Relaxed structures from a DFT study of I on Se's site in free-standing monolayer 1T-PtSe2

They can include metastable forms and reference structures, such as a clean host or a free molecule. Learned potentials proposed many of the starting structures, and made any amorphous part.

A slab (IPt25Se49, charge +2, net moment 1 μB), relaxed in r2SCAN+rVV10:
75
Lattice="18.4222 0 0 -9.2111 15.9541 0 0 0 19" pbc="T T F"
Se 9.213 1.057 7.929
Se 7.353 4.25 7.908
Se 11.062 4.253 7.917
Se 5.506 7.44 7.911
Se 9.202 7.449 7.894
Se 12.899 7.439 7.917
Se -3.68 10.638 7.929
Se 3.668 10.647 7.934
Se 7.364 10.658 7.912
Se 11.047 10.651 7.909
Se -1.84 13.825 7.945
Se 5.512 1.051 7.956
Se 12.91 1.057 7.975
Se 3.617 4.219 8.003
Se 14.793 4.223 8.017
Se -1.831 7.437 7.972
Se 1.815 7.439 7.97
Se -0.006 10.638 7.954
Se -5.524 13.845 7.957
Se 1.839 13.831 7.955
Se 5.52 13.855 7.974
Se 9.208 13.904 8.007
Se 1.821 1.075 8.069
Se 16.594 1.079 8.082
Se -0.007 4.235 8.08
Pt 9.209 3.194 9.242
Pt 7.366 6.383 9.232
Pt 11.044 6.387 9.237
Pt 5.527 9.573 9.243
Pt 9.208 9.573 9.233
Pt 12.891 9.573 9.242
Pt 11.05 0.002 9.282
Pt 14.726 -0.001 9.346
Pt 5.533 3.19 9.264
Pt 12.884 3.198 9.282
Pt -0.005 6.395 9.342
Pt 3.686 6.384 9.273
Pt 14.725 6.39 9.281
Pt -1.845 9.576 9.28
Pt 1.842 9.577 9.281
Pt -7.365 12.757 9.266
Pt -3.678 12.758 9.268
Pt 0.002 12.763 9.281
Pt 3.682 12.763 9.284
Pt 7.369 12.761 9.277
Pt -5.512 15.946 9.323
Pt -1.834 15.951 9.268
Pt 1.877 3.21 9.403
Pt 16.539 3.215 9.415
Pt 9.212 15.915 9.406
Se 7.38 2.137 10.577
Se 11.041 2.143 10.589
Se 5.549 5.324 10.588
Se 9.209 5.325 10.563
Se 12.869 5.335 10.597
Se -3.703 8.514 10.587
Se 0.002 8.535 10.63
Se 3.707 8.506 10.585
Se 7.379 8.503 10.563
Se 11.047 8.508 10.564
Se -5.528 11.685 10.579
Se -1.841 11.698 10.606
Se 1.85 11.696 10.611
Se 5.541 11.681 10.587
Se 9.219 11.676 10.59
Se -3.656 14.875 10.614
Se 0.003 14.893 10.606
Se 3.664 14.877 10.633
Se 3.751 2.121 10.664
Se 14.671 2.13 10.683
Se -1.877 5.377 10.681
Se 1.873 5.37 10.674
Se -7.329 14.836 10.666
Se 7.341 14.838 10.678
I 0.002 2.127 11.106

A slab (IPt25Se49, charge +1), relaxed in r2SCAN+rVV10:
75
Lattice="18.4222 0 0 -9.2111 15.9541 0 0 0 19" pbc="T T F"
Se 9.211 1.052 7.939
Se 7.355 4.247 7.917
Se 11.067 4.248 7.917
Se 5.514 7.438 7.917
Se 9.211 7.446 7.898
Se 12.908 7.438 7.917
Se -3.675 10.642 7.939
Se 3.674 10.643 7.94
Se 7.37 10.652 7.918
Se 11.052 10.652 7.917
Se 5.51 1.052 7.973
Se 12.912 1.052 7.973
Se 3.625 4.221 8.008
Se 14.797 4.22 8.01
Se -1.824 7.437 7.973
Se 1.823 7.437 7.972
Se 0 10.638 7.962
Se -5.525 13.848 7.974
Se -1.841 13.826 7.962
Se 1.841 13.826 7.963
Se 5.525 13.848 7.974
Se 9.211 13.898 8.011
Se 1.823 1.074 8.074
Se 16.598 1.074 8.074
Se -0.001 4.233 8.074
Pt 9.211 3.193 9.243
Pt 7.371 6.383 9.233
Pt 11.051 6.383 9.233
Pt 5.528 9.572 9.244
Pt 9.211 9.571 9.234
Pt 12.894 9.572 9.244
Pt 7.371 0 9.281
Pt 11.05 0 9.282
Pt 5.532 3.194 9.276
Pt 12.889 3.194 9.276
Pt 0 6.392 9.337
Pt 3.69 6.386 9.275
Pt 14.732 6.386 9.276
Pt -1.843 9.576 9.281
Pt 1.843 9.576 9.281
Pt -3.683 12.761 9.282
Pt 0 12.764 9.286
Pt 3.682 12.761 9.282
Pt 7.368 12.757 9.277
Pt 11.054 12.757 9.277
Pt -5.518 15.95 9.338
Pt 5.518 15.95 9.338
Pt 1.878 3.212 9.402
Pt 16.543 3.212 9.403
Pt 9.211 15.913 9.404
Se 7.379 2.143 10.582
Se 11.042 2.144 10.583
Se 5.548 5.331 10.589
Se 9.211 5.326 10.557
Se 12.873 5.331 10.589
Se -3.704 8.511 10.582
Se 0 8.533 10.625
Se 3.704 8.511 10.582
Se 7.376 8.505 10.558
Se 11.046 8.505 10.557
Se -5.535 11.682 10.583
Se -1.847 11.697 10.606
Se 1.846 11.697 10.607
Se 5.535 11.682 10.583
Se 9.211 11.674 10.59
Se -3.664 14.879 10.625
Se -0.001 14.896 10.606
Se 3.663 14.879 10.626
Se 3.745 2.128 10.672
Se 14.676 2.128 10.673
Se -1.873 5.371 10.672
Se 1.873 5.371 10.672
Se -7.338 14.838 10.673
Se 7.338 14.838 10.674
I 0 2.128 11.102

A slab (IPt25Se49, net moment 1 μB), relaxed in r2SCAN+rVV10:
75
Lattice="18.4222 0 0 -9.2111 15.9541 0 0 0 19" pbc="T T F"
Se 11.035 4.257 7.845
Se 14.63 4.317 7.794
Se 12.884 7.46 7.845
Se 5.508 1.051 7.946
Se 9.208 1.057 7.884
Se 12.92 1.052 7.894
Se 7.35 4.256 7.872
Se -1.82 7.43 7.894
Se 1.841 7.433 7.921
Se 5.512 7.436 7.886
Se 9.195 7.455 7.855
Se -3.68 10.643 7.883
Se 0.009 10.633 7.897
Se 3.682 10.638 7.893
Se 7.37 10.653 7.886
Se 11.043 10.651 7.871
Se -5.525 13.85 7.945
Se -1.839 13.825 7.906
Se 1.85 13.821 7.897
Se 5.537 13.835 7.921
Se 16.644 1.055 8.025
Se 0.04 4.204 8.025
Se 3.621 4.212 7.986
Se 9.216 13.902 7.983
Se 1.834 1.068 8.078
Pt 11.059 0.001 9.209
Pt 5.539 3.189 9.246
Pt 9.207 3.192 9.192
Pt 12.882 3.203 9.178
Pt 16.537 3.216 9.232
Pt 3.687 6.381 9.245
Pt 7.368 6.383 9.198
Pt 11.045 6.387 9.169
Pt 14.72 6.388 9.178
Pt -5.53 9.576 9.192
Pt -1.84 9.567 9.209
Pt 1.845 9.571 9.227
Pt 5.527 9.572 9.208
Pt 9.209 9.573 9.197
Pt -7.361 12.754 9.245
Pt -3.675 12.757 9.234
Pt 0.007 12.76 9.222
Pt 3.687 12.762 9.227
Pt 7.371 12.762 9.244
Pt -1.832 15.949 9.234
Pt 14.741 0.001 9.262
Pt 0 6.379 9.262
Pt -5.508 15.943 9.324
Pt 1.886 3.199 9.403
Pt 9.226 15.913 9.403
Se 7.389 2.13 10.547
Se 11.052 2.136 10.518
Se 14.704 2.164 10.535
Se -1.891 5.33 10.535
Se 9.215 5.322 10.507
Se 12.877 5.329 10.495
Se -3.693 8.505 10.518
Se 3.698 8.513 10.542
Se 7.374 8.506 10.525
Se 11.052 8.503 10.506
Se -5.519 11.681 10.547
Se -1.835 11.687 10.542
Se 1.846 11.698 10.549
Se 5.53 11.687 10.542
Se 0.015 14.891 10.543
Se 5.55 5.325 10.557
Se 1.857 5.377 10.631
Se -0.007 8.524 10.554
Se 9.216 11.676 10.556
Se 7.326 14.849 10.63
Se -3.641 14.865 10.59
Se 3.669 14.889 10.554
Se 3.774 2.12 10.662
Se -7.318 14.816 10.661
I 0.199 2.014 11.206

A slab (IPt25Se49, net moment 1 μB), relaxed in r2SCAN+rVV10:
75
Lattice="18.4222 0 0 -9.2111 15.9541 0 0 0 19" pbc="T T F"
Se 3.798 4.321 7.798
Se 5.506 1.055 7.899
Se 9.218 1.06 7.89
Se 12.916 1.053 7.95
Se 7.392 4.26 7.852
Se 11.074 4.259 7.878
Se -1.837 7.436 7.926
Se 1.824 7.433 7.9
Se 12.913 7.438 7.892
Se 5.542 7.463 7.853
Se 9.231 7.457 7.862
Se -3.679 10.64 7.899
Se -0.005 10.635 7.903
Se 3.684 10.644 7.89
Se 7.382 10.653 7.878
Se 11.056 10.655 7.892
Se -5.533 13.837 7.925
Se -1.846 13.823 7.903
Se 1.842 13.827 7.912
Se 5.527 13.851 7.95
Se 1.782 1.057 8.027
Se -0.036 4.207 8.028
Se 14.803 4.215 7.988
Se 9.209 13.904 7.988
Se 16.59 1.071 8.079
Pt 7.366 0.003 9.215
Pt 1.886 3.216 9.238
Pt 5.545 3.206 9.183
Pt 9.219 3.195 9.199
Pt 3.706 6.391 9.184
Pt 7.381 6.389 9.176
Pt 11.058 6.386 9.205
Pt -5.524 9.575 9.214
Pt -1.841 9.573 9.233
Pt 1.844 9.569 9.216
Pt 5.534 9.578 9.199
Pt 9.217 9.575 9.204
Pt -7.368 12.765 9.249
Pt -3.684 12.765 9.233
Pt -0.003 12.762 9.229
Pt 3.678 12.759 9.239
Pt 1.835 15.951 9.24
Pt 3.685 0.004 9.266
Pt 12.886 3.191 9.251
Pt -3.683 6.383 9.25
Pt 0.003 6.381 9.267
Pt 7.364 12.756 9.25
Pt 5.511 15.946 9.327
Pt 16.539 3.201 9.405
Pt 9.199 15.915 9.404
Se 7.372 2.139 10.525
Se 3.721 2.167 10.538
Se 1.895 5.33 10.539
Se 5.549 5.331 10.502
Se 9.21 5.324 10.514
Se -3.694 8.515 10.548
Se 3.696 8.507 10.526
Se 7.374 8.506 10.514
Se 11.052 8.508 10.532
Se -5.527 11.69 10.548
Se 1.838 11.689 10.549
Se -0.012 14.893 10.549
Se 11.037 2.132 10.553
Se 12.876 5.327 10.563
Se -1.853 5.378 10.634
Se 0.01 8.525 10.56
Se -1.843 11.7 10.555
Se 5.523 11.684 10.553
Se 9.209 11.68 10.562
Se -7.323 14.853 10.633
Se -3.666 14.892 10.56
Se 3.645 14.868 10.595
Se 14.651 2.123 10.664
Se 7.322 14.819 10.664
I -0.193 2.016 11.202

A slab (IPt25Se49, charge +1), relaxed in HSE06:
75
Lattice="18.4601 0 0 -9.23 15.9869 0 0 0 19" pbc="T T F"
Se 7.37 4.255 7.942
Se 11.089 4.255 7.942
Se 5.524 7.453 7.943
Se 9.23 7.461 7.922
Se 12.936 7.453 7.943
Se 7.384 10.673 7.943
Se 11.077 10.674 7.943
Se 5.521 1.053 8.001
Se 9.23 1.053 7.967
Se 12.939 1.053 8
Se 3.631 4.228 8.035
Se 14.829 4.228 8.035
Se -1.827 7.453 8
Se 1.827 7.453 8
Se -3.681 10.665 7.967
Se 0 10.66 7.99
Se 3.681 10.664 7.967
Se -5.536 13.876 8.001
Se -1.845 13.855 7.991
Se 1.845 13.855 7.99
Se 5.536 13.876 8
Se 9.23 13.925 8.035
Se 1.828 1.076 8.099
Se 16.632 1.076 8.099
Se 0 4.243 8.099
Pt 9.23 3.199 9.247
Pt 7.386 6.396 9.235
Pt 11.074 6.396 9.235
Pt -5.539 9.592 9.248
Pt 5.539 9.592 9.248
Pt 9.23 9.59 9.236
Pt 7.387 -0.001 9.287
Pt 11.073 -0.001 9.287
Pt 5.545 3.2 9.281
Pt 12.915 3.2 9.28
Pt 0 6.405 9.342
Pt 3.697 6.4 9.28
Pt 14.763 6.399 9.28
Pt -1.847 9.595 9.287
Pt 1.847 9.595 9.287
Pt -3.69 12.787 9.287
Pt 0 12.79 9.293
Pt 3.69 12.787 9.287
Pt 7.383 12.782 9.281
Pt 11.077 12.782 9.281
Pt -5.529 15.982 9.343
Pt 5.529 15.982 9.342
Pt 1.881 3.218 9.411
Pt 16.579 3.218 9.411
Pt 9.23 15.946 9.411
Se 9.23 5.338 10.538
Se 7.392 8.522 10.538
Se 11.069 8.522 10.538
Se 7.395 2.149 10.565
Se 11.065 2.149 10.565
Se 5.561 5.343 10.571
Se 12.899 5.342 10.571
Se -3.712 8.527 10.565
Se 0 8.55 10.609
Se 3.712 8.527 10.565
Se -5.547 11.706 10.565
Se -1.85 11.721 10.591
Se 1.85 11.721 10.591
Se 5.547 11.706 10.565
Se 9.23 11.697 10.571
Se -3.672 14.909 10.609
Se 0 14.926 10.59
Se 3.672 14.91 10.609
Se 3.753 2.133 10.655
Se 14.708 2.133 10.654
Se -1.877 5.381 10.655
Se 1.877 5.381 10.655
Se -7.355 14.868 10.655
Se 7.354 14.868 10.654
I 0 2.131 11.078

A slab (IPt25Se49, charge -1), relaxed in r2SCAN+rVV10:
75
Lattice="18.4222 0 0 -9.2111 15.9541 0 0 0 19" pbc="T T F"
Se 14.425 4.435 7.688
Se 9.206 1.062 7.943
Se 12.926 1.055 7.932
Se 7.349 4.261 7.938
Se 11.023 4.264 7.892
Se -1.82 7.424 7.932
Se 9.187 7.459 7.922
Se 12.872 7.467 7.892
Se -3.685 10.642 7.943
Se 0.017 10.627 7.944
Se 11.038 10.65 7.939
Se 1.859 13.816 7.944
Se 5.513 1.05 8.025
Se 1.856 7.428 7.978
Se 5.514 7.434 7.96
Se 3.691 10.633 7.954
Se 7.372 10.652 7.96
Se -5.522 13.846 8.025
Se -1.834 13.822 7.959
Se 5.548 13.824 7.978
Se 16.674 1.045 8.084
Se 0.063 4.183 8.084
Se 3.636 4.204 8.058
Se 9.23 13.894 8.058
Se 1.846 1.062 8.162
Pt 12.874 3.21 9.203
Pt 11.044 6.387 9.222
Pt 14.711 6.39 9.203
Pt 11.067 0.002 9.253
Pt 14.75 0.007 9.302
Pt 5.552 3.183 9.325
Pt 9.201 3.19 9.257
Pt 16.568 3.198 9.252
Pt 0 6.368 9.301
Pt 3.688 6.373 9.316
Pt 7.368 6.383 9.27
Pt -5.531 9.581 9.257
Pt -1.837 9.56 9.253
Pt 1.848 9.566 9.282
Pt 5.529 9.571 9.278
Pt 9.21 9.573 9.27
Pt -7.35 12.746 9.325
Pt -3.666 12.752 9.298
Pt 0.014 12.755 9.271
Pt 3.693 12.762 9.282
Pt 7.378 12.765 9.316
Pt -1.823 15.944 9.298
Pt -5.499 15.938 9.406
Pt 1.895 3.191 9.483
Pt -9.185 15.908 9.483
Se 14.724 2.193 10.525
Se -1.906 5.297 10.525
Se 12.883 5.325 10.524
Se 7.387 2.109 10.634
Se 11.064 2.128 10.573
Se 5.553 5.32 10.632
Se 9.221 5.316 10.567
Se -3.68 8.499 10.573
Se -0.01 8.515 10.598
Se 3.695 8.512 10.608
Se 7.375 8.505 10.6
Se 11.06 8.501 10.567
Se -5.501 11.693 10.634
Se -1.823 11.678 10.593
Se 1.849 11.696 10.602
Se 5.529 11.689 10.608
Se 9.222 11.676 10.632
Se 0.028 14.885 10.593
Se 3.674 14.896 10.598
Se 3.784 2.111 10.748
Se 1.846 5.375 10.69
Se -7.305 14.813 10.748
Se -3.623 14.855 10.662
Se 7.321 14.859 10.69
I 0.272 1.97 11.312

A slab (IPt25Se49, charge -1), relaxed in HSE06:
75
Lattice="18.4601 0 0 -9.23 15.9869 0 0 0 19" pbc="T T F"
Se 14.35 4.505 7.64
Se 11.019 4.276 7.911
Se 12.882 7.503 7.911
Se 9.221 1.066 7.97
Se 12.952 1.055 7.954
Se 7.355 4.271 7.977
Se -1.822 7.44 7.954
Se 1.861 7.444 8.016
Se 5.517 7.452 8.001
Se 9.189 7.484 7.952
Se 0.019 10.649 7.972
Se -3.697 10.665 7.971
Se 3.697 10.655 7.992
Se 7.381 10.68 8.002
Se 11.055 10.679 7.977
Se 1.863 13.843 7.972
Se -1.839 13.851 7.99
Se 5.56 13.85 8.016
Se 16.725 1.039 8.136
Se 5.519 1.052 8.065
Se 0.079 4.18 8.136
Se 3.628 4.214 8.11
Se -5.536 13.879 8.065
Se 9.24 13.935 8.11
Se 1.855 1.061 8.222
Pt 12.881 3.227 9.183
Pt 11.056 6.406 9.217
Pt 14.723 6.415 9.183
Pt 11.089 0.003 9.255
Pt 14.78 0.013 9.31
Pt -1.848 3.198 9.261
Pt 5.556 3.19 9.344
Pt 9.217 3.2 9.265
Pt -0.006 6.378 9.31
Pt 3.69 6.39 9.339
Pt 7.377 6.398 9.285
Pt -1.843 9.579 9.255
Pt 1.848 9.587 9.295
Pt 5.536 9.593 9.298
Pt 9.223 9.597 9.286
Pt 12.913 9.602 9.265
Pt -7.368 12.777 9.344
Pt -3.674 12.778 9.308
Pt 0.013 12.782 9.277
Pt 3.698 12.79 9.295
Pt 7.387 12.793 9.34
Pt -1.827 15.977 9.308
Pt -5.503 15.967 9.436
Pt 1.908 3.19 9.528
Pt -9.193 15.937 9.528
Se 14.742 2.215 10.484
Se -1.932 5.31 10.484
Se 12.902 5.34 10.481
Se 7.401 2.114 10.622
Se 11.079 2.131 10.555
Se 5.562 5.332 10.631
Se 9.239 5.331 10.552
Se -3.69 8.524 10.555
Se -0.017 8.534 10.582
Se 3.697 8.532 10.605
Se 7.387 8.525 10.595
Se 11.079 8.517 10.552
Se -5.514 11.717 10.622
Se -1.826 11.701 10.577
Se 1.848 11.723 10.591
Se 5.535 11.717 10.605
Se 9.24 11.701 10.632
Se 0.029 14.915 10.577
Se 3.677 14.932 10.582
Se 1.843 5.388 10.69
Se -3.621 14.88 10.657
Se 7.331 14.894 10.69
Se 3.812 2.111 10.758
Se -7.306 14.827 10.758
I 0.335 1.938 11.36

A slab (IPt25Se49, charge -2, net moment 1 μB), relaxed in r2SCAN+rVV10:
75
Lattice="18.4222 0 0 -9.2111 15.9541 0 0 0 19" pbc="T T F"
Se 14.384 4.454 7.553
Se 9.21 1.066 7.834
Se 12.935 1.05 7.842
Se 3.785 4.292 7.802
Se 7.375 4.257 7.823
Se 11.022 4.261 7.786
Se -1.834 7.428 7.799
Se 1.857 7.429 7.83
Se 5.535 7.449 7.826
Se 9.196 7.462 7.812
Se 12.87 7.462 7.778
Se -3.693 10.642 7.83
Se 0.012 10.629 7.815
Se 3.699 10.637 7.838
Se 11.036 10.649 7.837
Se -1.841 13.821 7.84
Se 1.859 13.818 7.831
Se 5.5 1.048 7.9
Se 0.029 4.168 7.942
Se 7.383 10.653 7.85
Se -5.531 13.836 7.921
Se 5.551 13.826 7.896
Se 16.68 1.035 8.035
Se 9.223 13.901 7.983
Se 1.801 1.032 8.067
Pt 11.066 -0.001 9.149
Pt 12.875 3.208 9.099
Pt 7.371 6.382 9.149
Pt 11.047 6.385 9.113
Pt 14.713 6.388 9.083
Pt -5.53 9.578 9.149
Pt -1.838 9.557 9.128
Pt 1.847 9.561 9.147
Pt 14.749 0.004 9.231
Pt -1.831 3.18 9.191
Pt 5.546 3.189 9.183
Pt 9.208 3.188 9.156
Pt -0.001 6.362 9.15
Pt 3.695 6.377 9.159
Pt 5.532 9.574 9.165
Pt 9.212 9.571 9.168
Pt -7.351 12.744 9.233
Pt -3.669 12.751 9.186
Pt 0.01 12.754 9.151
Pt 3.688 12.759 9.178
Pt 7.37 12.756 9.23
Pt -1.831 15.946 9.176
Pt 1.88 3.189 9.267
Pt -5.51 15.94 9.29
Pt 9.232 15.905 9.445
Se 14.723 2.2 10.439
Se -1.891 5.304 10.4
Se 12.888 5.325 10.415
Se 7.369 2.103 10.522
Se 11.07 2.119 10.479
Se 1.855 5.342 10.493
Se 5.543 5.322 10.488
Se 9.221 5.316 10.459
Se -3.671 8.493 10.458
Se -0.004 8.508 10.46
Se 3.682 8.504 10.481
Se 7.369 8.502 10.486
Se 11.064 8.497 10.462
Se -5.495 11.693 10.534
Se -1.82 11.675 10.475
Se 1.839 11.686 10.48
Se 5.514 11.687 10.517
Se 9.22 11.669 10.537
Se -3.624 14.861 10.544
Se 0.018 14.882 10.475
Se 3.657 14.885 10.507
Se 3.739 2.151 10.565
Se 7.306 14.835 10.626
Se -7.288 14.804 10.658
I 0.128 1.8 11.447

A slab (IPt25Se49, charge -2, net moment 3 μB), relaxed in r2SCAN+rVV10:
75
Lattice="18.4222 0 0 -9.2111 15.9541 0 0 0 19" pbc="T T F"
Se 5.509 1.063 7.731
Se 9.212 1.066 7.7
Se 12.916 1.063 7.732
Se 3.775 4.303 7.664
Se 7.378 4.257 7.685
Se 11.048 4.257 7.687
Se 14.65 4.302 7.667
Se -1.833 7.422 7.733
Se 1.835 7.423 7.732
Se 5.537 7.444 7.683
Se 9.213 7.44 7.681
Se 12.888 7.443 7.685
Se -3.688 10.628 7.697
Se 0.001 10.627 7.696
Se 3.689 10.629 7.696
Se 7.372 10.621 7.679
Se 11.052 10.62 7.679
Se 9.212 13.72 7.655
Se -5.537 13.84 7.727
Se -1.846 13.826 7.696
Se 1.847 13.826 7.696
Se 5.539 13.841 7.727
Se 1.795 1.089 7.865
Se 16.629 1.09 7.866
Se 0 4.195 7.868
Pt 5.536 3.191 9.036
Pt 9.212 3.187 9.024
Pt 12.888 3.191 9.038
Pt 3.694 6.383 9.036
Pt 7.371 6.379 9.012
Pt 11.053 6.379 9.014
Pt 14.731 6.383 9.038
Pt -1.841 9.568 9.028
Pt 1.843 9.568 9.027
Pt 5.528 9.569 9.019
Pt 9.212 9.567 9.009
Pt 12.896 9.569 9.02
Pt 7.37 12.75 9.028
Pt 11.054 12.749 9.028
Pt -3.685 12.76 9.025
Pt 0.001 12.76 9.016
Pt 3.686 12.76 9.024
Pt -1.842 15.951 9.028
Pt 1.844 15.951 9.028
Pt 1.872 3.204 9.146
Pt 16.552 3.204 9.149
Pt 0.001 6.374 9.092
Pt 9.212 15.917 9.143
Pt -5.529 15.952 9.087
Pt 5.531 15.952 9.088
Se 5.541 5.322 10.35
Se 9.212 5.313 10.338
Se 7.369 8.507 10.335
Se 11.055 8.507 10.336
Se -1.839 11.699 10.342
Se 1.841 11.699 10.342
Se 9.212 11.683 10.343
Se 0.001 14.882 10.343
Se 3.731 2.134 10.402
Se 7.373 2.115 10.362
Se 11.05 2.114 10.363
Se 14.693 2.133 10.404
Se -1.874 5.349 10.406
Se 1.877 5.348 10.403
Se 12.883 5.322 10.352
Se -3.679 8.514 10.361
Se 0.001 8.536 10.372
Se 3.681 8.514 10.36
Se -5.518 11.698 10.356
Se 5.519 11.698 10.355
Se -7.356 14.839 10.397
Se 7.358 14.839 10.397
Se -3.658 14.871 10.369
Se 3.66 14.87 10.369
I 0.001 2.121 11.345

A slab (IPt25Se49, charge +1), relaxed in HSE06:
75
Lattice="18.4601 0 0 -9.23 15.9869 0 0 0 19" pbc="T T F"
Se 7.375 4.253 7.943
Se 11.094 4.253 7.944
Se 5.528 7.451 7.943
Se 9.234 7.458 7.923
Se 12.94 7.45 7.944
Se 7.387 10.671 7.943
Se 11.081 10.671 7.943
Se 5.526 1.051 8.001
Se 9.234 1.051 7.968
Se 12.943 1.051 8.002
Se 3.635 4.226 8.034
Se 14.833 4.226 8.037
Se -1.823 7.45 8.002
Se 1.83 7.45 8.001
Se -3.677 10.662 7.968
Se 0.004 10.657 7.992
Se 3.685 10.662 7.968
Se -5.531 13.874 8.001
Se -1.841 13.852 7.992
Se 1.849 13.852 7.992
Se 5.539 13.874 8.001
Se 9.234 13.923 8.034
Se 1.833 1.074 8.098
Se 16.635 1.074 8.099
Se 0.003 4.241 8.099
Pt 9.234 3.196 9.249
Pt 7.39 6.394 9.236
Pt 11.078 6.394 9.237
Pt -5.535 9.589 9.249
Pt 5.543 9.589 9.249
Pt 9.234 9.588 9.236
Pt 5.549 3.198 9.281
Pt 12.92 3.198 9.282
Pt -3.694 6.397 9.282
Pt 0.004 6.403 9.344
Pt 3.701 6.397 9.281
Pt -1.843 9.593 9.289
Pt 1.851 9.593 9.289
Pt -7.379 12.78 9.281
Pt -3.686 12.785 9.289
Pt 0.004 12.787 9.294
Pt 3.694 12.785 9.289
Pt 7.387 12.78 9.281
Pt -5.525 15.979 9.343
Pt -1.839 15.984 9.289
Pt 1.847 15.984 9.289
Pt 5.533 15.98 9.344
Pt 1.885 3.215 9.411
Pt 16.583 3.215 9.413
Pt 9.234 15.944 9.41
Se 9.234 5.335 10.539
Se 7.395 8.52 10.539
Se 11.072 8.52 10.539
Se 7.398 2.147 10.566
Se 11.07 2.146 10.566
Se 5.565 5.34 10.571
Se 12.903 5.34 10.573
Se -3.708 8.525 10.566
Se 0.004 8.547 10.611
Se 3.716 8.525 10.566
Se -5.544 11.704 10.566
Se -1.846 11.719 10.592
Se 1.855 11.719 10.592
Se 5.551 11.704 10.566
Se 9.234 11.695 10.571
Se -3.668 14.907 10.61
Se 0.004 14.924 10.592
Se 3.676 14.907 10.611
Se 3.756 2.131 10.654
Se 14.712 2.13 10.656
Se -1.873 5.378 10.656
Se 1.881 5.378 10.655
Se -7.351 14.866 10.654
Se 7.359 14.866 10.655
I 0.006 2.128 11.077

A slab (IPt25Se49, net moment 1 μB), relaxed in HSE06:
75
Lattice="18.4601 0 0 -9.23 15.9869 0 0 0 19" pbc="T T F"
Se 14.642 4.336 7.793
Se 9.227 1.058 7.895
Se 12.949 1.053 7.907
Se 7.365 4.264 7.886
Se 11.051 4.267 7.855
Se -1.822 7.444 7.906
Se 1.847 7.447 7.938
Se 5.522 7.451 7.903
Se 9.21 7.472 7.868
Se 12.907 7.48 7.855
Se -3.687 10.664 7.895
Se 0.011 10.653 7.91
Se 3.691 10.659 7.909
Se 7.384 10.677 7.903
Se 11.065 10.674 7.886
Se 1.856 13.848 7.91
Se -1.841 13.853 7.919
Se 5.55 13.862 7.938
Se 16.686 1.049 8.046
Se 5.519 1.051 7.962
Se 0.05 4.209 8.046
Se 3.625 4.22 8.005
Se -5.535 13.879 7.962
Se 9.234 13.935 8.005
Se 1.842 1.068 8.102
Pt 11.083 0 9.199
Pt 5.551 3.194 9.24
Pt 9.226 3.199 9.183
Pt 12.902 3.212 9.163
Pt 16.567 3.224 9.213
Pt 3.694 6.394 9.242
Pt 7.382 6.396 9.191
Pt 11.065 6.401 9.157
Pt 14.746 6.405 9.163
Pt -5.541 9.595 9.183
Pt -1.843 9.586 9.199
Pt 1.849 9.59 9.221
Pt 5.539 9.592 9.203
Pt 9.228 9.593 9.191
Pt -7.375 12.78 9.24
Pt -3.68 12.782 9.226
Pt 0.008 12.785 9.213
Pt 3.695 12.788 9.221
Pt 7.386 12.788 9.242
Pt -1.833 15.981 9.226
Pt 14.772 0.002 9.256
Pt 0.001 6.39 9.256
Pt -5.515 15.973 9.323
Pt 1.894 3.2 9.413
Pt 9.252 15.944 9.412
Se 7.405 2.134 10.516
Se 11.073 2.14 10.487
Se 14.732 2.173 10.497
Se -1.9 5.34 10.497
Se 5.562 5.335 10.53
Se 9.235 5.333 10.476
Se 12.901 5.341 10.459
Se -3.7 8.525 10.487
Se -0.007 8.541 10.525
Se 3.705 8.53 10.515
Se 7.39 8.523 10.497
Se 11.075 8.52 10.476
Se -5.53 11.704 10.516
Se -1.837 11.709 10.511
Se 1.85 11.722 10.52
Se 5.542 11.711 10.515
Se 9.237 11.699 10.53
Se 0.017 14.92 10.511
Se 3.676 14.92 10.525
Se 3.791 2.123 10.639
Se 1.86 5.387 10.607
Se -7.327 14.84 10.639
Se -3.643 14.893 10.563
Se 7.341 14.88 10.606
I 0.242 1.992 11.207

A slab (IPt25Se49, net moment 1 μB), relaxed in HSE06:
75
Lattice="18.4601 0 0 -9.23 15.9869 0 0 0 19" pbc="T T F"
Se 3.821 4.337 7.794
Se 5.517 1.056 7.908
Se 9.238 1.061 7.899
Se 7.415 4.27 7.858
Se 11.101 4.267 7.892
Se 1.826 7.447 7.907
Se -1.843 7.45 7.941
Se 5.559 7.484 7.858
Se 9.255 7.475 7.872
Se 12.942 7.454 7.908
Se -3.687 10.661 7.913
Se -0.007 10.656 7.913
Se 3.692 10.667 7.899
Se 7.4 10.677 7.891
Se 11.081 10.678 7.907
Se -5.545 13.863 7.941
Se -1.851 13.851 7.913
Se 1.846 13.856 7.923
Se 1.778 1.052 8.045
Se 12.946 1.054 7.968
Se -0.047 4.212 8.046
Se 14.839 4.222 8.01
Se 5.539 13.882 7.967
Se 9.23 13.936 8.008
Se 16.622 1.071 8.105
Pt 7.382 0.003 9.202
Pt 1.894 3.226 9.215
Pt 5.563 3.214 9.164
Pt 9.239 3.201 9.187
Pt 12.914 3.197 9.246
Pt -3.689 6.396 9.246
Pt 3.719 6.407 9.164
Pt 7.4 6.404 9.161
Pt 11.083 6.399 9.196
Pt -5.534 9.594 9.207
Pt -1.845 9.593 9.224
Pt 1.848 9.589 9.202
Pt 5.546 9.598 9.187
Pt 9.237 9.596 9.196
Pt -7.381 12.791 9.245
Pt -3.691 12.791 9.224
Pt -0.004 12.788 9.217
Pt 3.685 12.784 9.23
Pt 7.379 12.783 9.245
Pt 1.838 15.983 9.231
Pt 3.692 0.005 9.256
Pt 0.004 6.393 9.257
Pt 5.519 15.976 9.328
Pt 16.571 3.203 9.414
Pt 9.213 15.946 9.413
Se 7.39 2.142 10.489
Se 11.059 2.137 10.521
Se 3.732 2.176 10.496
Se 1.904 5.342 10.496
Se 5.562 5.343 10.46
Se 9.229 5.336 10.48
Se 12.903 5.338 10.536
Se -3.7 8.532 10.52
Se 0.012 8.543 10.527
Se 3.705 8.526 10.489
Se 7.389 8.523 10.48
Se 11.075 8.526 10.502
Se -5.537 11.714 10.519
Se -1.845 11.724 10.523
Se 1.841 11.711 10.515
Se 5.534 11.706 10.521
Se 9.228 11.702 10.535
Se -3.672 14.924 10.526
Se -0.013 14.923 10.515
Se 14.676 2.126 10.644
Se -1.854 5.389 10.609
Se 7.333 14.843 10.643
Se -7.336 14.883 10.608
Se 3.647 14.895 10.568
I -0.23 1.997 11.206
